Relaxed surfaces of Cu2WO5 (C2/m)

Miller indices refer to the conventional cell with roughly a = 9.4 Å, b = 6.4 Å, c = 7.8 Å, beta = 119.3°. A slab's termination, or an adsorbate's site, needn't be the most stable one. Unless it was free, the lattice is the bulk crystal's, which may come from another functional.

A (10-1) slab (16 Cu, 40 O and 8 W atoms), relaxed in r2SCAN:
64
Lattice="6.5087 0 0 0 8.7442 0 0 0 30.0282" pbc="T T F"
O 6.296 4.919 7.352
O 3.397 1.647 8.476
Cu 3.356 3.481 8.879
W 0.028 4.341 8.939
O 1.468 3.242 8.982
O 3.371 5.402 9.042
O 1.851 7.976 8.992
O 4.804 7.984 9.084
Cu 1.782 1.239 9.318
Cu 4.985 1.21 9.347
O 5.176 3.229 9.419
W 3.32 7.097 9.58
O 0.193 5.732 10.053
O 0.133 0.823 10.214
Cu 0.17 7.629 10.198
O 3.074 1.72 11.197
O 3.264 7.199 11.328
O 6.481 7.69 12.148
Cu 6.443 0.863 12.209
O 6.478 2.749 12.499
O 4.979 5.273 12.834
W 3.17 1.445 12.92
O 1.419 5.292 12.894
Cu 4.832 7.261 13.071
Cu 1.579 7.252 13.163
O 4.672 0.507 13.264
W 6.451 4.343 13.299
O 1.731 0.476 13.387
O 3.198 3.004 13.773
Cu 3.219 4.892 13.987
O 3.232 6.812 14.083
O 6.421 4.195 15.04
O 6.421 7.48 14.988
O 3.232 4.863 15.945
Cu 3.219 6.783 16.041
O 3.198 8.671 16.255
O 1.731 2.455 16.641
W 6.451 7.332 16.73
O 4.672 2.424 16.764
Cu 1.579 4.422 16.865
Cu 4.832 4.414 16.957
W 3.17 1.486 17.108
O 1.419 6.383 17.135
O 4.979 6.402 17.194
O 6.478 0.181 17.529
Cu 6.443 2.067 17.82
O 6.481 3.985 17.88
O 3.264 4.476 18.7
O 3.074 1.21 18.831
O 0.133 2.108 19.815
Cu 0.17 4.046 19.831
O 0.193 5.943 19.975
W 3.32 4.577 20.448
O 5.176 8.446 20.609
Cu 1.782 1.691 20.71
Cu 4.985 1.721 20.681
O 4.804 3.691 20.944
O 1.851 3.699 21.036
O 3.371 6.272 20.986
O 1.468 8.433 21.046
W 0.028 7.334 21.089
Cu 3.356 8.194 21.149
O 3.397 1.284 21.553
O 6.296 6.755 22.676
